Relaxed structures from a DFT study of Ru on Rh's site in Rh (Fm-3m)

They can include metastable forms and reference structures, such as a clean host or a free molecule. Learned potentials proposed many of the starting structures, and made any amorphous part.

A periodic cell (Rh215Ru), relaxed in r2SCAN:
216
Lattice="0 11.4064 11.4064 11.4064 0 11.4064 11.4064 11.4064 0" pbc="T T T"
Ru 0 0 0
Rh 1.891 1.891 0
Rh 3.807 3.807 0
Rh 5.703 5.703 0
Rh 7.599 7.599 0
Rh 9.516 9.516 0
Rh 1.891 0 1.891
Rh 0 1.891 1.891
Rh 3.8 1.9 1.9
Rh 1.9 3.8 1.9
Rh 5.703 3.801 1.901
Rh 3.801 5.703 1.901
Rh 7.605 5.704 1.901
Rh 5.704 7.605 1.901
Rh 9.506 7.607 1.9
Rh 7.607 9.506 1.9
Rh 11.406 9.516 1.891
Rh 9.516 11.406 1.891
Rh 3.807 0 3.807
Rh 1.9 1.9 3.8
Rh 5.703 1.901 3.801
Rh 0 3.807 3.807
Rh 3.801 3.801 3.801
Rh 7.604 3.802 3.802
Rh 1.901 5.703 3.801
Rh 5.703 5.703 3.802
Rh 9.505 5.704 3.801
Rh 3.802 7.604 3.802
Rh 7.605 7.605 3.801
Rh 11.406 7.599 3.807
Rh 5.704 9.505 3.801
Rh 9.506 9.506 3.8
Rh 13.307 9.506 3.8
Rh 7.599 11.406 3.807
Rh 11.406 11.406 3.805
Rh 9.506 13.307 3.8
Rh 5.703 0 5.703
Rh 3.801 1.901 5.703
Rh 7.605 1.901 5.704
Rh 1.901 3.801 5.703
Rh 5.703 3.802 5.703
Rh 9.505 3.801 5.704
Rh 0 5.703 5.703
Rh 3.802 5.703 5.703
Rh 7.604 5.703 5.703
Rh 11.406 5.703 5.703
Rh 1.901 7.605 5.704
Rh 5.703 7.604 5.703
Rh 9.505 7.605 5.703
Rh 13.308 7.605 5.703
Rh 3.801 9.505 5.704
Rh 7.605 9.505 5.703
Rh 11.406 9.506 5.702
Rh 15.208 9.505 5.703
Rh 5.703 11.406 5.703
Rh 9.506 11.406 5.702
Rh 13.307 11.406 5.702
Rh 7.605 13.308 5.703
Rh 11.406 13.307 5.702
Rh 9.505 15.208 5.703
Rh 7.599 0 7.599
Rh 5.704 1.901 7.605
Rh 9.506 1.9 7.607
Rh 3.802 3.802 7.604
Rh 7.605 3.801 7.605
Rh 11.406 3.807 7.599
Rh 1.901 5.704 7.605
Rh 5.703 5.703 7.604
Rh 9.505 5.703 7.605
Rh 13.308 5.703 7.605
Rh 0 7.599 7.599
Rh 3.801 7.605 7.605
Rh 7.604 7.604 7.604
Rh 11.406 7.604 7.604
Rh 15.209 7.604 7.604
Rh 1.9 9.506 7.607
Rh 5.703 9.505 7.605
Rh 9.505 9.505 7.604
Rh 13.308 9.505 7.604
Rh 17.11 9.505 7.605
Rh 3.807 11.406 7.599
Rh 7.604 11.406 7.604
Rh 11.406 11.406 7.604
Rh 15.209 11.406 7.604
Rh 5.703 13.308 7.605
Rh 9.505 13.308 7.604
Rh 13.308 13.308 7.604
Rh 7.604 15.209 7.604
Rh 11.406 15.209 7.604
Rh 9.505 17.11 7.605
Rh 9.516 0 9.516
Rh 7.607 1.9 9.506
Rh 11.406 1.891 9.516
Rh 5.704 3.801 9.505
Rh 9.506 3.8 9.506
Rh 13.307 3.8 9.506
Rh 3.801 5.704 9.505
Rh 7.605 5.703 9.505
Rh 11.406 5.702 9.506
Rh 15.208 5.703 9.505
Rh 1.9 7.607 9.506
Rh 5.703 7.605 9.505
Rh 9.505 7.604 9.505
Rh 13.308 7.604 9.505
Rh 17.11 7.605 9.505
Rh 0 9.516 9.516
Rh 3.8 9.506 9.506
Rh 7.604 9.505 9.505
Rh 11.406 9.505 9.505
Rh 15.208 9.505 9.505
Rh 19.013 9.506 9.506
Rh 1.891 11.406 9.516
Rh 5.702 11.406 9.506
Rh 9.505 11.406 9.505
Rh 13.308 11.406 9.505
Rh 17.111 11.406 9.506
Rh 3.8 13.307 9.506
Rh 7.604 13.308 9.505
Rh 11.406 13.308 9.505
Rh 15.208 13.308 9.505
Rh 5.703 15.208 9.505
Rh 9.505 15.208 9.505
Rh 13.308 15.208 9.505
Rh 7.605 17.11 9.505
Rh 11.406 17.111 9.506
Rh 9.506 19.013 9.506
Rh 9.516 1.891 11.406
Rh 7.599 3.807 11.406
Rh 11.406 3.805 11.406
Rh 5.703 5.703 11.406
Rh 9.506 5.702 11.406
Rh 13.307 5.702 11.406
Rh 3.807 7.599 11.406
Rh 7.604 7.604 11.406
Rh 11.406 7.604 11.406
Rh 15.209 7.604 11.406
Rh 1.891 9.516 11.406
Rh 5.702 9.506 11.406
Rh 9.505 9.505 11.406
Rh 13.308 9.505 11.406
Rh 17.111 9.506 11.406
Rh 3.805 11.406 11.406
Rh 7.604 11.406 11.406
Rh 11.406 11.406 11.406
Rh 15.209 11.406 11.406
Rh 19.007 11.406 11.406
Rh 5.702 13.307 11.406
Rh 9.505 13.308 11.406
Rh 13.308 13.308 11.406
Rh 17.111 13.307 11.406
Rh 7.604 15.209 11.406
Rh 11.406 15.209 11.406
Rh 15.209 15.209 11.406
Rh 9.506 17.111 11.406
Rh 13.307 17.111 11.406
Rh 11.406 19.007 11.406
Rh 9.506 3.8 13.307
Rh 7.605 5.703 13.308
Rh 11.406 5.702 13.307
Rh 5.703 7.605 13.308
Rh 9.505 7.604 13.308
Rh 13.308 7.604 13.308
Rh 3.8 9.506 13.307
Rh 7.604 9.505 13.308
Rh 11.406 9.505 13.308
Rh 15.208 9.505 13.308
Rh 5.702 11.406 13.307
Rh 9.505 11.406 13.308
Rh 13.308 11.406 13.308
Rh 17.111 11.406 13.307
Rh 7.604 13.308 13.308
Rh 11.406 13.308 13.308
Rh 15.208 13.308 13.308
Rh 19.013 13.307 13.307
Rh 9.505 15.208 13.308
Rh 13.308 15.208 13.308
Rh 17.11 15.208 13.308
Rh 11.406 17.111 13.307
Rh 15.208 17.11 13.308
Rh 13.307 19.013 13.307
Rh 9.505 5.703 15.208
Rh 7.604 7.604 15.209
Rh 11.406 7.604 15.209
Rh 5.703 9.505 15.208
Rh 9.505 9.505 15.208
Rh 13.308 9.505 15.208
Rh 7.604 11.406 15.209
Rh 11.406 11.406 15.209
Rh 15.209 11.406 15.209
Rh 9.505 13.308 15.208
Rh 13.308 13.308 15.208
Rh 17.11 13.308 15.208
Rh 11.406 15.209 15.209
Rh 15.209 15.209 15.209
Rh 19.012 15.208 15.208
Rh 13.308 17.11 15.208
Rh 17.11 17.11 15.209
Rh 15.208 19.012 15.208
Rh 9.505 7.605 17.11
Rh 7.605 9.505 17.11
Rh 11.406 9.506 17.111
Rh 9.506 11.406 17.111
Rh 13.307 11.406 17.111
Rh 11.406 13.307 17.111
Rh 15.208 13.308 17.11
Rh 13.308 15.208 17.11
Rh 17.11 15.209 17.11
Rh 15.209 17.11 17.11
Rh 19.011 17.11 17.11
Rh 17.11 19.011 17.11
Rh 9.506 9.506 19.013
Rh 11.406 11.406 19.007
Rh 13.307 13.307 19.013
Rh 15.208 15.208 19.012
Rh 17.11 17.11 19.011
Rh 19.012 19.012 19.012
